Relaxed surfaces of VCu2I5 (Cm)

Miller indices refer to the conventional cell with roughly a = 13.8 Å, b = 4.1 Å, c = 10.2 Å, beta = 121.0°. A slab's termination, or an adsorbate's site, needn't be the most stable one. Unless it was free, the lattice is the bulk crystal's, which may come from another functional.

A (20-1) slab with H2O added as an adsorbate (Cu8H2I20OV4, net moment 8.5 μB), relaxed in r2SCAN with the first 16 atoms held:
35
Lattice="8.2887 0 0 2.0722 8.9616 0 0 0 26.7736" pbc="T T F"
I 2.072 2.168 6.05
I 6.217 2.168 6.05
I 4.144 5.326 7.148
I 8.289 5.326 7.148
V 4.144 2.714 7.84
V 8.289 2.714 7.84
I 2.072 8.773 8.411
I 6.217 8.773 8.411
Cu 4.144 7.272 8.819
Cu 8.289 7.272 8.819
I 2.072 2.936 9.776
I 6.217 2.936 9.776
I 4.144 6.408 11.25
I 8.289 6.408 11.25
Cu 2.072 4.906 11.467
Cu 6.217 4.906 11.467
I 4.152 0.795 12.755
I 8.295 0.797 12.761
I 2.086 4.003 13.949
I 6.21 4.012 13.945
V 2.072 1.24 14.557
V 6.232 1.262 14.555
I 4.14 7.437 15.292
I 8.307 7.464 15.287
Cu 2.052 5.923 15.699
Cu 6.246 5.961 15.659
I 4.148 1.614 16.508
I 8.296 1.667 16.534
Cu 8.325 4.079 17.272
Cu 4.17 3.724 17.928
I 2.112 5.175 18.193
I 6.238 5.199 18.162
H 4.281 1.661 19.7
O 4.371 2.601 19.892
H 5.282 2.712 20.183

A (20-1) slab with H2O added as an adsorbate (Cu8H2I20OV4, net moment 8.5 μB), relaxed in r2SCAN with the first 16 atoms held:
35
Lattice="8.2887 0 0 2.0722 8.9616 0 0 0 26.7736" pbc="T T F"
I 2.072 5.231 6.047
I 6.217 5.231 6.047
Cu 4.144 4.141 6.989
Cu 8.289 4.141 6.989
I 4.144 1.719 7.705
I 8.289 1.719 7.705
Cu 2.072 5.943 8.554
Cu 6.217 5.943 8.554
I 4.144 7.485 8.95
I 8.289 7.485 8.95
V 2.072 1.306 9.656
V 6.217 1.306 9.656
I 2.072 4.031 10.327
I 6.217 4.031 10.327
I 4.144 0.839 11.467
I 8.289 0.839 11.467
Cu 2.069 4.945 12.803
Cu 6.219 4.948 12.797
I 4.143 6.44 13.019
I 8.289 6.445 13.022
I 2.067 2.962 14.497
I 6.218 2.967 14.479
Cu 4.153 7.288 15.451
Cu 8.275 7.297 15.46
I 2.073 8.806 15.798
I 6.21 8.802 15.861
V 4.142 2.724 16.43
V 8.281 2.764 16.432
I 4.104 5.353 17.134
I 8.287 5.356 17.132
I 2.048 2.199 18.238
I 6.216 2.172 18.187
H 2.046 8.103 18.584
O 9.918 7.931 19.435
H 2.057 7.128 19.747
